Relaxed structures from a DFT study of these cases:
- tris(acetylacetonato)iridium adsorbed on a full inhibitor layer of (dimethylamino)trimethylsilane (bound by SiMe3(NMe2) + H* → SiC3H9* + C2H7N; 2.8 per nm²) on amorphous SiO2 with 4.1 OH per nm²
- the reaction O-H* + Ir(acac)3 → O-Ir(acac)2* + Hacac (Ir(acac)3 = tris(acetylacetonato)iridium) at a full inhibitor layer of (dimethylamino)trimethylsilane (bound by SiMe3(NMe2) + H* → SiC3H9* + C2H7N; 2.8 per nm²) on amorphous SiO2 with 4.1 OH per nm²
- the reaction O-[C3H9Si]* + Ir(acac)3 → O-Ir(acac)2* + [C3H9Si]acac (Ir(acac)3 = tris(acetylacetonato)iridium) at a full inhibitor layer of (dimethylamino)trimethylsilane (bound by SiMe3(NMe2) + H* → SiC3H9* + C2H7N; 2.8 per nm²) on amorphous SiO2 with 4.1 OH per nm²
- tris(acetylacetonato)iridium adsorbed on a full inhibitor layer of (dimethylamino)trimethylsilane (bound by SiMe3(NMe2) + H* → SiC3H9* + C2H7N; 2.8 per nm²), less one molecule per cell, on amorphous SiO2 with 4.1 OH per nm²
- the reaction O-H* + Ir(acac)3 → O-Ir(acac)2* + Hacac (Ir(acac)3 = tris(acetylacetonato)iridium) at a full inhibitor layer of (dimethylamino)trimethylsilane (bound by SiMe3(NMe2) + H* → SiC3H9* + C2H7N; 2.8 per nm²), less one molecule per cell, on amorphous SiO2 with 4.1 OH per nm²
- the reaction O-[C3H9Si]* + Ir(acac)3 → O-Ir(acac)2* + [C3H9Si]acac (Ir(acac)3 = tris(acetylacetonato)iridium) at a full inhibitor layer of (dimethylamino)trimethylsilane (bound by SiMe3(NMe2) + H* → SiC3H9* + C2H7N; 2.8 per nm²), less one molecule per cell, on amorphous SiO2 with 4.1 OH per nm²

They can include metastable forms and reference structures, such as a clean host or a free molecule. Learned potentials proposed many of the starting structures, and made any amorphous part.

A slab (C27H65IrO66Si33), relaxed in r2SCAN+rVV10 with the first 34 atoms held:
192
Lattice="12.0481 0 0 -0.1842 12.0409 0 0 0 32.5" pbc="T T F"
H 6.495 8.504 6
H 1.397 2.37 6.221
H 5.891 4.253 6.189
H 11.44 11.547 6.236
O 0.269 11.591 6.618
O 0.771 2.226 6.933
O 8.161 3.645 7.092
H 10.633 4.226 7.212
Si 6.606 3.958 7.436
Si 6.571 8.685 7.449
Si 0.771 0.764 7.654
O 7.192 10.182 7.744
H 2.94 4.14 7.884
Si 9.444 3.98 8.027
O 5.941 2.668 8.148
O 7.549 7.546 8.092
O 5.076 8.57 8.086
O 2.237 0.405 8.21
O 6.488 5.182 8.481
O 9.145 0.083 8.704
O 11.695 0.874 8.784
O 9.067 5.368 8.81
O 3.884 10.753 8.875
O 9.703 2.679 8.951
Si 7.654 6.183 8.968
Si 7.948 10.878 9.001
Si 3.326 0.06 9.347
Si 10.2 1.178 9.301
Si 4.285 9.267 9.312
O 8.806 9.659 9.647
O 2.968 8.441 9.835
O 6.863 11.426 10.101
O 5.329 9.28 10.562
O 2.308 11.819 10.685
Si 3.008 4.3 9.33
O 3.02 5.896 9.461
O 4.472 1.162 9.663
Si 5.358 2.517 9.659
O 4.373 3.742 9.99
O 1.794 3.608 10.153
O 7.296 6.464 10.513
Si 2.856 7.021 10.577
O 6.546 2.644 10.762
O 10.338 1.094 10.908
Si 9.222 9.488 11.207
O 1.416 6.78 11.288
O 10.695 10.051 11.48
O 11.746 3.256 11.578
O 4.146 7.032 11.579
Si 1.313 3.32 11.677
O 9.028 7.97 11.7
Si 7.116 11.468 11.721
O 9.052 3.17 11.77
Si 10.46 2.352 11.939
Si 7.689 7.086 11.938
Si 4.981 8.399 11.915
Si 7.604 2.459 11.972
Si 2.01 0.303 12.129
O 7.892 0.874 12.07
O 8.214 10.37 12.095
O 1.995 1.934 12.214
O 0.325 11.849 12.384
O 6.424 7.969 12.524
O 1.73 4.575 12.649
Si 1.186 6.114 12.759
Si 11.399 10.644 12.81
O 5.931 11.189 12.796
O 3.997 9.241 12.878
O 8.008 5.958 13.031
O 2.778 11.626 13.228
O 0.217 9.379 13.329
O 10.71 1.836 13.44
O 7.07 2.857 13.45
O 11.73 6.094 13.367
O 1.947 7.204 13.716
Si 3.36 10.287 13.937
O 10.346 11.284 13.884
Si 1.131 8.492 14.33
Si 5.933 11.301 14.44
Si 10.232 0.734 14.525
Si 8.339 6.146 14.619
H 4.256 3.256 14.696
O 6.105 0.827 14.815
O 8.678 1.114 14.823
Si 7.281 1.927 14.778
H 5.005 4.855 14.806
O 9.709 7.013 14.751
H 6.646 7.577 14.769
Si 11.243 6.538 14.878
O 2.253 9.528 14.851
O 4.515 10.727 14.956
O 7.097 10.495 15.199
H 1.914 0.329 15.332
O 7.077 6.909 15.313
C 4.521 4.064 15.384
O 8.679 4.78 15.366
O 0.092 7.825 15.374
H 8.014 4.152 15.702
H 3.587 4.468 15.785
O 11.008 0.861 15.915
O 11.5 5.354 15.92
H 1.883 1.903 16.109
O 7.051 2.88 16.069
H 11.711 10.027 16.202
C 1.767 0.833 16.29
H 9.577 9.223 16.315
Si 5.618 3.453 16.757
H 3.298 8.517 16.822
Si 7.378 10.265 16.842
Si 0.119 0.328 16.983
H 2.571 0.5 16.951
H 4.741 1.168 17.027
H 2.084 7.246 16.974
H 8.431 8.055 16.971
H 5.584 8.614 17.117
C 8.785 9.083 17.05
C -0.091 10.523 17.14
H 3.791 6.838 17.175
H 8.911 0.275 17.332
H 10.061 3.108 17.42
H 1.228 3.359 17.423
H 6.557 5.661 17.394
C 3.042 7.61 17.361
H 7.189 0.592 17.543
H 0.89 10.17 17.471
H 1.939 4.967 17.562
Si 11.528 5.108 17.561
C 5.857 9.54 17.627
H 4.992 10.205 17.616
C 4.833 2.045 17.67
C 7.786 11.883 17.675
C 1.133 4.324 17.921
H 9.172 4.55 17.913
C 6.122 4.809 17.922
H 11.233 10.187 17.883
H 3.827 2.331 17.982
C 10.109 4.006 18.039
H 9.219 9.22 18.043
H 0.059 7.476 18.167
H 10.379 7.168 18.28
H 5.257 5.176 18.482
C 11.365 6.732 18.46
H 5.397 1.761 18.56
H 6.85 4.441 18.649
C 11.776 1.02 18.666
H 6.06 9.28 18.671
H 11.957 2.087 18.778
C 2.898 7.896 18.825
H 7.872 11.694 18.751
H 10.722 0.838 18.897
H 1.277 4.173 18.994
H 10.187 3.698 19.086
O 2.685 9.121 19.119
H 3.164 5.856 19.289
H 0.332 0.483 19.403
H 11.469 6.576 19.538
H 2.296 1.972 19.597
C 2.957 6.823 19.724
H 9.989 10.53 20.162
H 3.774 2.507 20.439
H 10.046 8.789 20.414
O 2.192 11.612 20.416
C 2.917 1.838 20.482
C 3.326 0.402 20.618
O 0.416 9.523 20.598
H 6.91 10.1 20.782
C 10.164 9.753 20.912
C 4.642 0.088 20.974
H 5.329 0.921 21.035
Ir 2.367 9.703 21.013
C 2.706 6.839 21.096
H 2.303 2.103 21.348
H 3.102 4.727 21.274
C 4.989 10.869 21.273
O 4.342 9.772 21.355
C 11.567 9.887 21.428
C 6.457 10.733 21.55
H 6.967 11.694 21.56
H 9.424 9.856 21.702
O 2.427 7.867 21.8
C 2.726 5.554 21.87
H 1.712 5.319 22.203
H 6.603 10.227 22.506
C 11.783 10.397 22.715
H 3.339 5.674 22.764
O 2.12 10.387 22.881
H 10.897 10.65 23.28
C 0.958 10.61 23.359
C 0.972 11.142 24.763
H 1.595 12.037 24.808
H -0.026 11.375 25.125
H 1.43 10.401 25.421

A slab (C27H65IrO66Si33), relaxed in r2SCAN+rVV10 with the first 34 atoms held:
192
Lattice="12.0481 0 0 -0.1842 12.0409 0 0 0 32.5" pbc="T T F"
H 6.495 8.504 6
H 1.397 2.37 6.221
H 5.891 4.253 6.189
H 11.44 11.547 6.236
O 0.269 11.591 6.618
O 0.771 2.226 6.933
O 8.161 3.645 7.092
H 10.633 4.226 7.212
Si 6.606 3.958 7.436
Si 6.571 8.685 7.449
Si 0.771 0.764 7.654
O 7.192 10.182 7.744
H 2.94 4.14 7.884
Si 9.444 3.98 8.027
O 5.941 2.668 8.148
O 7.549 7.546 8.092
O 5.076 8.57 8.086
O 2.237 0.405 8.21
O 6.488 5.182 8.481
O 9.145 0.083 8.704
O 11.695 0.874 8.784
O 9.067 5.368 8.81
O 3.884 10.753 8.875
O 9.703 2.679 8.951
Si 7.654 6.183 8.968
Si 7.948 10.878 9.001
Si 3.326 0.06 9.347
Si 10.2 1.178 9.301
Si 4.285 9.267 9.312
O 8.806 9.659 9.647
O 2.968 8.441 9.835
O 6.863 11.426 10.101
O 5.329 9.28 10.562
O 2.308 11.819 10.685
Si 3.001 4.302 9.33
O 3.008 5.897 9.463
O 4.471 1.163 9.664
Si 5.355 2.52 9.658
O 4.366 3.743 9.988
O 1.785 3.612 10.152
O 7.309 6.465 10.517
Si 2.851 7.022 10.581
O 6.544 2.655 10.76
O 10.34 1.103 10.909
Si 9.222 9.494 11.207
O 1.416 6.78 11.303
O 10.697 10.061 11.461
O 11.748 3.261 11.599
O 4.147 7.03 11.577
Si 1.317 3.324 11.681
O 9.032 7.978 11.71
Si 7.114 11.474 11.718
O 9.046 3.175 11.786
Si 10.456 2.357 11.947
Si 7.698 7.085 11.946
Si 4.986 8.393 11.912
Si 7.593 2.465 11.977
Si 2.019 0.311 12.129
O 7.889 0.881 12.059
O 8.213 10.377 12.094
O 2.007 1.941 12.21
O 0.33 11.867 12.383
O 6.425 7.96 12.527
O 1.748 4.575 12.652
Si 1.202 6.112 12.777
Si 11.407 10.653 12.787
O 5.921 11.202 12.783
O 3.997 9.243 12.864
O 8.027 5.958 13.038
O 2.791 11.64 13.232
O 0.243 9.394 13.29
O 10.701 1.83 13.446
O 7.035 2.856 13.449
O 11.763 6.069 13.424
O 1.958 7.216 13.722
Si 3.375 10.293 13.926
O 10.342 11.277 13.859
Si 1.14 8.515 14.312
Si 5.94 11.301 14.428
Si 10.186 0.718 14.502
Si 8.376 6.089 14.628
O 6.066 0.823 14.817
O 8.631 1.096 14.775
Si 7.242 1.925 14.779
H 4.236 3.104 14.849
O 9.736 6.964 14.785
H 6.667 7.494 14.836
O 2.265 9.543 14.839
H 4.875 4.75 14.925
Si 11.284 6.552 14.926
O 4.536 10.698 14.955
H 1.879 0.877 15.102
O 7.142 10.512 15.137
O 8.724 4.691 15.317
O 7.129 6.835 15.365
O 0.088 7.891 15.363
C 4.46 3.935 15.524
H 1.261 2.46 15.568
H 8.051 4.116 15.724
O 10.897 0.813 15.927
H 3.511 4.272 15.947
C 1.574 1.488 15.956
O 11.598 5.436 16.03
H 9.838 9.675 15.957
O 7.038 2.845 16.093
H 3.472 8.086 16.316
H -0.012 10.251 16.263
H 2.463 1.635 16.571
H 2.457 6.662 16.592
H 4.206 6.511 16.701
H 9.056 8.313 16.747
Si 7.572 10.281 16.746
C 9.195 9.393 16.791
Si 0.198 0.62 16.863
Si 5.635 3.399 16.865
C 3.369 7.179 16.905
H 1.495 10.696 17.045
H 6.112 8.311 17.125
C 0.416 10.854 17.064
H 8.774 0.457 17.314
H 4.673 1.131 17.268
H 7.023 0.488 17.536
H 6.628 5.596 17.452
H 5.266 9.823 17.476
H 1.199 3.45 17.551
C 6.222 9.305 17.562
C 7.73 11.911 17.638
H 9.846 3.626 17.701
Si 11.653 5.342 17.694
H 9.722 9.636 17.717
C 4.875 2.022 17.867
C 6.199 4.75 17.993
H 2.025 4.946 18.005
H 0.502 7.648 17.963
H 2.973 9.521 18.012
H 0.033 10.448 18.003
C 1.116 4.359 18.143
H 9.232 5.224 18.094
H 3.924 2.389 18.268
C 10.067 4.539 18.258
H 10.832 7.595 18.343
C 11.773 7.047 18.438
C 3.322 7.479 18.371
C 11.842 1.277 18.557
H 11.462 2.295 18.56
H 5.368 5.124 18.596
H 6.417 9.169 18.629
H 5.505 1.741 18.713
H 6.954 4.363 18.683
H 7.853 11.696 18.705
C 3.123 8.794 18.797
H 11.083 0.63 19.008
O 3.471 6.457 19.124
H 0.678 1.246 19.2
H 1.09 4.073 19.198
H 10.099 4.294 19.324
H 2.774 11.299 19.408
H -0.02 6.98 19.499
H 7.936 7.911 20.136
C 3.144 9.289 20.102
C 2.9 10.751 20.339
H 8.236 6.234 20.547
H 3.647 1.927 20.589
O 5.635 6.955 20.625
H 3.735 11.175 20.901
C 7.93 7.198 20.961
H 2.003 10.873 20.952
Ir 3.716 6.643 21.103
O 4.161 4.684 21.153
O 3.378 8.618 21.165
H 11.301 5.706 21.276
C 3.305 3.813 21.522
O 1.76 6.405 21.494
C 6.54 7.068 21.516
C 3.82 2.403 21.559
H 4.893 2.402 21.741
H 8.65 7.502 21.718
C 1.964 4.05 21.847
C 1.273 5.265 21.799
H 1.387 3.183 22.141
C 11.855 5.294 22.123
H 3.31 1.81 22.316
H 11.465 4.307 22.36
C 6.341 7.057 22.902
H 11.687 5.964 22.969
O 3.978 6.722 23.088
H 7.226 7.183 23.51
C 5.135 6.9 23.596
C 5.137 6.94 25.097
H 4.529 7.782 25.433
H 4.672 6.033 25.485
H 6.14 7.038 25.504

A slab (C27H65IrO66Si33), relaxed in r2SCAN+rVV10 with the first 34 atoms held:
192
Lattice="12.0481 0 0 -0.1842 12.0409 0 0 0 32.5" pbc="T T F"
H 6.495 8.504 6
H 1.397 2.37 6.221
H 5.891 4.253 6.189
H 11.44 11.547 6.236
O 0.269 11.591 6.618
O 0.771 2.226 6.933
O 8.161 3.645 7.092
H 10.633 4.226 7.212
Si 6.606 3.958 7.436
Si 6.571 8.685 7.449
Si 0.771 0.764 7.654
O 7.192 10.182 7.744
H 2.94 4.14 7.884
Si 9.444 3.98 8.027
O 5.941 2.668 8.148
O 7.549 7.546 8.092
O 5.076 8.57 8.086
O 2.237 0.405 8.21
O 6.488 5.182 8.481
O 9.145 0.083 8.704
O 11.695 0.874 8.784
O 9.067 5.368 8.81
O 3.884 10.753 8.875
O 9.703 2.679 8.951
Si 7.654 6.183 8.968
Si 7.948 10.878 9.001
Si 3.326 0.06 9.347
Si 10.2 1.178 9.301
Si 4.285 9.267 9.312
O 8.806 9.659 9.647
O 2.968 8.441 9.835
O 6.863 11.426 10.101
O 5.329 9.28 10.562
O 2.308 11.819 10.685
Si 3.001 4.301 9.33
O 3.007 5.897 9.463
O 4.471 1.163 9.664
Si 5.355 2.521 9.659
O 4.366 3.743 9.988
O 1.784 3.611 10.152
O 7.308 6.466 10.516
Si 2.851 7.022 10.581
O 6.543 2.655 10.762
O 10.339 1.104 10.909
Si 9.222 9.494 11.207
O 1.416 6.78 11.303
O 10.697 10.062 11.46
O 11.747 3.261 11.598
O 4.147 7.029 11.576
Si 1.316 3.324 11.68
O 9.032 7.978 11.711
Si 7.114 11.474 11.718
O 9.045 3.174 11.787
Si 10.455 2.358 11.946
Si 7.698 7.086 11.946
Si 4.986 8.393 11.912
Si 7.592 2.464 11.979
Si 2.02 0.311 12.129
O 7.887 0.881 12.06
O 8.214 10.378 12.093
O 2.006 1.941 12.21
O 0.331 11.866 12.384
O 6.424 7.959 12.527
O 1.748 4.575 12.65
Si 1.202 6.111 12.776
Si 11.407 10.653 12.787
O 5.921 11.199 12.784
O 3.995 9.243 12.862
O 8.026 5.956 13.034
O 2.792 11.641 13.232
O 0.242 9.392 13.288
O 10.701 1.831 13.445
O 11.762 6.067 13.421
O 7.034 2.853 13.452
O 1.957 7.215 13.722
Si 3.375 10.293 13.926
O 10.343 11.278 13.86
Si 1.139 8.514 14.31
Si 5.941 11.297 14.43
Si 10.188 0.719 14.502
Si 8.378 6.075 14.624
O 6.068 0.818 14.82
O 8.633 1.094 14.777
Si 7.243 1.921 14.782
O 9.735 6.955 14.784
H 6.659 7.468 14.846
O 2.262 9.545 14.838
H 4.235 3.089 14.863
H 4.861 4.74 14.947
Si 11.285 6.549 14.924
O 4.536 10.695 14.955
H 1.906 0.877 15.12
O 7.142 10.506 15.136
O 8.731 4.673 15.303
O 7.129 6.81 15.37
O 0.086 7.889 15.36
C 4.454 3.918 15.542
H 1.276 2.459 15.577
H 8.059 4.106 15.723
O 10.905 0.818 15.924
C 1.586 1.488 15.969
H 3.502 4.246 15.969
O 11.601 5.434 16.028
H 9.853 9.688 15.964
O 7.039 2.84 16.098
H 0.003 10.261 16.243
H 3.508 8.085 16.31
H 2.465 1.639 16.598
H 2.457 6.687 16.581
H 4.202 6.495 16.71
H 9.069 8.306 16.716
Si 7.577 10.269 16.744
C 9.202 9.385 16.785
Si 0.202 0.621 16.865
Si 5.637 3.387 16.877
C 3.378 7.184 16.902
H 6.113 8.301 17.105
H 1.491 10.693 17.065
C 0.412 10.853 17.06
H 8.788 0.436 17.318
H 4.673 1.118 17.284
H 7.035 0.481 17.521
H 6.621 5.588 17.46
H 5.28 9.809 17.505
H 1.207 3.457 17.558
C 6.235 9.285 17.562
C 7.737 11.898 17.637
H 9.849 3.621 17.695
Si 11.649 5.343 17.693
H 9.716 9.611 17.722
C 4.895 2.004 17.885
H 0.487 7.653 17.949
C 6.198 4.741 18.005
H 2.019 4.96 18.018
H 2.969 9.531 17.994
H 0.007 10.439 17.986
C 1.114 4.366 18.15
H 9.226 5.219 18.075
C 10.062 4.538 18.249
H 3.958 2.367 18.32
H 10.82 7.595 18.337
C 11.762 7.051 18.431
C 3.321 7.492 18.366
C 11.843 1.278 18.558
H 11.466 2.298 18.558
H 5.367 5.112 18.61
H 6.451 9.121 18.621
H 5.552 1.711 18.707
H 6.958 4.357 18.691
H 7.846 11.687 18.706
C 3.111 8.808 18.784
H 11.082 0.635 19.009
O 3.47 6.474 19.126
H 0.679 1.247 19.202
H 1.084 4.079 19.205
H 10.085 4.297 19.317
H 2.816 11.327 19.382
H -0.026 6.991 19.492
C 3.113 9.307 20.087
H 8.113 6.414 20.346
C 2.861 10.769 20.316
H 7.969 8.156 20.496
H 4.234 2.112 20.736
O 5.608 6.996 20.667
H 1.917 10.895 20.851
H 3.649 11.18 20.949
Ir 3.682 6.666 21.106
C 7.896 7.219 21.053
O 4.159 4.718 21.187
H 11.278 5.649 21.204
O 3.328 8.64 21.156
O 1.721 6.402 21.454
C 3.316 3.841 21.575
C 6.499 7.052 21.578
C 3.888 2.46 21.711
C 1.249 5.259 21.771
H 8.639 7.218 21.847
C 1.964 4.059 21.863
H 3.164 1.752 22.108
C 11.825 5.266 22.068
H 1.396 3.19 22.168
H 11.451 4.276 22.319
H 4.76 2.497 22.367
H 11.63 5.949 22.897
C 6.277 6.972 22.959
O 3.898 6.737 23.096
C 5.054 6.84 23.628
H 7.155 7.038 23.586
C 5.029 6.815 25.129
H 4.559 5.89 25.468
H 4.41 7.639 25.489
H 6.024 6.896 25.559

A slab (C24H57IrO66Si32), relaxed in r2SCAN+rVV10 with the first 34 atoms held:
180
Lattice="12.0481 0 0 -0.1842 12.0409 0 0 0 32.5" pbc="T T F"
H 6.495 8.504 6
H 1.397 2.37 6.221
H 5.891 4.253 6.189
H 11.44 11.547 6.236
O 0.269 11.591 6.618
O 0.771 2.226 6.933
O 8.161 3.645 7.092
H 10.633 4.226 7.212
Si 6.606 3.958 7.436
Si 6.571 8.685 7.449
Si 0.771 0.764 7.654
O 7.192 10.182 7.744
H 2.94 4.14 7.884
Si 9.444 3.98 8.027
O 5.941 2.668 8.148
O 7.549 7.546 8.092
O 5.076 8.57 8.086
O 2.237 0.405 8.21
O 6.488 5.182 8.481
O 9.145 0.083 8.704
O 11.695 0.874 8.784
O 9.067 5.368 8.81
O 3.884 10.753 8.875
O 9.703 2.679 8.951
Si 7.654 6.183 8.968
Si 7.948 10.878 9.001
Si 3.326 0.06 9.347
Si 10.2 1.178 9.301
Si 4.285 9.267 9.312
O 8.806 9.659 9.647
O 2.968 8.441 9.835
O 6.863 11.426 10.101
O 5.329 9.28 10.562
O 2.308 11.819 10.685
Si 3.013 4.301 9.328
O 3.036 5.897 9.449
O 4.471 1.161 9.661
Si 5.356 2.516 9.656
O 4.375 3.742 9.99
O 1.8 3.612 10.153
O 7.284 6.459 10.512
Si 2.857 7.017 10.567
O 6.542 2.638 10.758
O 10.328 1.094 10.908
Si 9.212 9.481 11.213
O 1.409 6.774 11.253
O 11.733 3.262 11.541
O 10.687 10.025 11.51
O 4.139 7.031 11.578
Si 1.299 3.32 11.67
O 9.007 7.962 11.703
Si 7.11 11.472 11.72
O 9.038 3.18 11.756
Si 10.448 2.366 11.92
Si 7.667 7.082 11.938
Si 4.97 8.4 11.913
Si 7.595 2.46 11.969
Si 1.999 0.296 12.133
O 7.889 0.876 12.075
O 8.202 10.367 12.094
O 1.974 1.931 12.212
O 0.311 11.84 12.366
O 6.409 7.967 12.529
O 1.687 4.581 12.645
Si 1.157 6.128 12.727
Si 11.383 10.651 12.831
O 5.913 11.201 12.781
O 3.985 9.249 12.865
O 7.966 5.946 13.035
O 11.691 6.163 13.304
O 2.742 11.614 13.258
O 10.701 1.88 13.429
O 7.055 2.868 13.443
O 0.191 9.404 13.407
O 1.926 7.206 13.685
Si 3.353 10.273 13.948
O 10.326 11.33 13.875
Si 1.123 8.475 14.353
Si 5.931 11.302 14.426
Si 10.224 0.78 14.515
Si 8.314 6.154 14.613
H 4.252 3.233 14.662
O 9.671 7.041 14.711
O 6.092 0.827 14.807
O 8.667 1.152 14.818
Si 7.256 1.94 14.776
H 4.914 4.864 14.839
Si 11.207 6.553 14.835
H 6.605 7.554 14.815
O 2.279 9.475 14.868
O 4.523 10.711 14.955
O 7.127 10.507 15.14
O 7.067 6.895 15.346
C 4.462 4.03 15.382
O 8.679 4.781 15.37
O 0.101 7.77 15.397
H 7.997 4.16 15.707
H 3.502 4.366 15.785
O 11.355 5.298 15.835
O 11.008 0.918 15.888
H 10.546 4.765 15.867
H 1.695 2.516 16.041
H 1.604 11.649 15.996
O 7.011 2.896 16.063
H 9.973 10.088 16.072
H 2.548 6.604 16.343
H 9.293 8.521 16.489
H 4.266 6.851 16.739
Si 7.605 10.319 16.74
H 0.403 3.45 16.797
Si 5.55 3.419 16.76
C 9.3 9.575 16.762
C 1.039 2.573 16.916
H 0.477 10.629 16.896
C 1.029 11.573 16.921
H 4.444 1.2 17.024
C 3.239 7.084 17.032
H 3.124 8.168 16.965
Si 0.085 0.998 17.105
H 6.306 8.24 17.187
H 8.616 0.574 17.298
H 6.867 0.449 17.516
H 6.509 5.6 17.473
C 6.358 9.242 17.612
H 5.361 9.689 17.577
C 7.627 11.957 17.627
C 4.727 2.031 17.675
H 1.749 11.512 17.742
H 1.656 2.761 17.798
H 10.061 3.636 17.78
H 9.723 9.663 17.766
C 6.039 4.742 17.96
H 8.939 5.003 17.993
H 3.818 2.437 18.128
C 2.962 6.623 18.432
H 5.349 1.648 18.487
C 9.654 4.355 18.492
H 5.158 5.104 18.495
O 1.997 5.797 18.549
C 11.23 0.873 18.729
H 6.729 4.343 18.706
H 6.643 9.144 18.664
H 7.77 11.767 18.695
H 10.462 1.638 18.845
H 10.569 11.935 18.831
H 9.65 6.924 19.022
C 10.765 5.134 19.13
H 4.559 7.785 19.171
H 9.13 3.782 19.263
O 11.791 4.434 19.425
C 10.582 6.5 19.374
H 11.624 9.419 19.438
C 3.773 7.104 19.47
H 2.555 0.973 19.622
H 11.932 0.997 19.558
C 11.451 7.38 20.025
H 10.008 8.987 20.028
O 2.201 3.46 20.145
C 11.075 8.826 20.176
Ir 1.316 5.256 20.356
O 0.541 7.09 20.527
C 2.737 1.243 20.664
H 3.814 1.396 20.767
C 3.734 6.75 20.82
C 2.016 2.519 20.991
H 11.37 9.179 21.163
H 2.433 0.424 21.311
H 5.418 8.023 21.274
O 2.879 5.984 21.382
C 4.79 7.273 21.749
O 0.462 4.839 22.115
H 5.42 6.443 22.079
C 1.241 2.583 22.153
H 4.32 7.693 22.639
H 1.194 1.68 22.744
C 0.537 3.686 22.652
H 10.811 3.902 23.808
C 11.839 3.566 23.948
H 11.842 2.549 24.333
H 0.247 4.229 24.686

A slab (C24H57IrO66Si32), relaxed in r2SCAN+rVV10 with the first 34 atoms held:
180
Lattice="12.0481 0 0 -0.1842 12.0409 0 0 0 32.5" pbc="T T F"
H 6.495 8.504 6
H 1.397 2.37 6.221
H 5.891 4.253 6.189
H 11.44 11.547 6.236
O 0.269 11.591 6.618
O 0.771 2.226 6.933
O 8.161 3.645 7.092
H 10.633 4.226 7.212
Si 6.606 3.958 7.436
Si 6.571 8.685 7.449
Si 0.771 0.764 7.654
O 7.192 10.182 7.744
H 2.94 4.14 7.884
Si 9.444 3.98 8.027
O 5.941 2.668 8.148
O 7.549 7.546 8.092
O 5.076 8.57 8.086
O 2.237 0.405 8.21
O 6.488 5.182 8.481
O 9.145 0.083 8.704
O 11.695 0.874 8.784
O 9.067 5.368 8.81
O 3.884 10.753 8.875
O 9.703 2.679 8.951
Si 7.654 6.183 8.968
Si 7.948 10.878 9.001
Si 3.326 0.06 9.347
Si 10.2 1.178 9.301
Si 4.285 9.267 9.312
O 8.806 9.659 9.647
O 2.968 8.441 9.835
O 6.863 11.426 10.101
O 5.329 9.28 10.562
O 2.308 11.819 10.685
Si 3.016 4.303 9.327
O 3.045 5.899 9.454
O 4.472 1.16 9.661
Si 5.358 2.514 9.658
O 4.375 3.739 9.992
O 1.797 3.619 10.149
O 7.284 6.454 10.513
Si 2.861 7.02 10.57
O 6.542 2.633 10.766
O 10.338 1.097 10.907
Si 9.207 9.476 11.213
O 1.414 6.777 11.26
O 10.685 10.016 11.498
O 11.741 3.272 11.558
O 4.137 7.04 11.588
O 9.047 3.184 11.741
Si 1.308 3.327 11.669
O 9.005 7.958 11.704
Si 7.112 11.475 11.72
Si 10.454 2.369 11.918
Si 7.666 7.076 11.941
Si 4.97 8.408 11.921
Si 7.608 2.459 11.967
Si 1.99 0.297 12.127
O 7.906 0.875 12.075
O 8.192 10.36 12.093
O 1.976 1.932 12.199
O 0.301 11.844 12.36
O 6.409 7.963 12.532
O 1.715 4.584 12.643
Si 1.181 6.13 12.735
Si 11.38 10.645 12.817
O 5.906 11.226 12.777
O 3.993 9.261 12.881
O 7.973 5.94 13.039
O 11.72 6.136 13.324
O 2.729 11.622 13.255
O 10.689 1.875 13.427
O 7.096 2.871 13.449
O 0.201 9.404 13.389
O 1.938 7.219 13.692
O 10.303 11.311 13.846
Si 3.347 10.291 13.956
Si 1.127 8.489 14.355
Si 5.92 11.331 14.422
Si 10.23 0.754 14.502
H 4.354 3.459 14.575
Si 8.338 6.157 14.614
H 5.271 4.967 14.675
O 9.697 7.037 14.694
O 6.098 0.856 14.807
Si 7.282 1.946 14.786
Si 11.228 6.553 14.844
H 6.626 7.557 14.802
O 8.685 1.142 14.853
H 1.927 1.892 14.909
O 2.27 9.5 14.882
O 4.508 10.758 14.955
H 0.764 3.211 15.144
O 7.107 10.525 15.134
C 4.667 4.261 15.249
O 7.102 6.914 15.34
O 8.721 4.799 15.393
O 0.104 7.784 15.393
H 3.764 4.783 15.572
C 1.373 2.463 15.658
H 8.053 4.158 15.718
O 11.071 0.846 15.852
H 10.564 4.797 15.928
O 11.385 5.313 15.868
H 9.317 8.805 16.002
O 7.048 2.915 16.067
H 2.106 3.003 16.262
H 1.544 11.389 16.48
H 9.971 10.337 16.571
Si 0.326 1.367 16.739
Si 5.618 3.58 16.695
H 1.835 5.957 16.651
H 2.71 7.523 16.659
C 9.217 9.571 16.769
Si 7.512 10.292 16.753
H 4.383 1.43 16.936
H 6.18 8.21 17.103
C 2.431 6.648 17.246
C 1.096 11.927 17.32
H 8.5 0.539 17.375
H 6.672 5.713 17.422
H 5.221 9.656 17.445
H 6.74 0.427 17.499
H 3.36 6.148 17.536
C 6.215 9.209 17.537
C 4.663 2.26 17.588
H 9.458 9.114 17.731
C 7.489 11.926 17.659
H 11.166 3.238 17.815
C 6.185 4.867 17.908
H 0.49 11.209 17.879
H 2.096 0.188 17.983
H 3.745 2.689 18
C 11.687 2.344 18.169
H 5.239 1.866 18.428
H 0.503 5.343 18.468
H 5.338 5.255 18.479
C 1.716 7.068 18.495
H 6.886 4.425 18.622
H 6.419 9.095 18.606
H 7.568 11.733 18.732
H 10.983 1.753 18.759
H 0.441 2.67 18.837
H 10.393 11.319 18.933
O 2.095 8.195 18.961
C 0.766 6.209 19.06
H 4.716 11.657 19.158
H 9.314 10.346 19.921
H 11.058 4.513 19.989
O 0.016 9.797 19.986
C 10.115 11.091 19.961
C 4.662 11.634 20.25
C 0.117 6.344 20.291
O 2.7 10.397 20.451
H 9.724 11.981 20.451
H 4.266 0.461 20.564
H 5.672 11.696 20.65
C 11.138 5.329 20.703
C 3.958 10.376 20.662
C 11.281 10.506 20.705
H 10.166 5.821 20.796
Ir 1.554 8.79 20.793
O 0.309 7.263 21.158
C 4.699 9.312 21.19
H 5.76 9.485 21.311
H 5.223 6.172 21.42
O 3.026 7.637 21.511
C 4.233 8.049 21.569
H 11.393 4.933 21.687
C 5.199 7.029 22.097
C 11.389 10.743 22.079
H 6.205 7.428 22.201
H 10.642 11.398 22.507
O 1.223 9.405 22.674
C 0.281 10.211 22.968
H 4.849 6.664 23.064
C 0.219 10.578 24.422
H 11.441 11.25 24.641
H 1.157 11.052 24.718
H 0.117 9.67 25.018
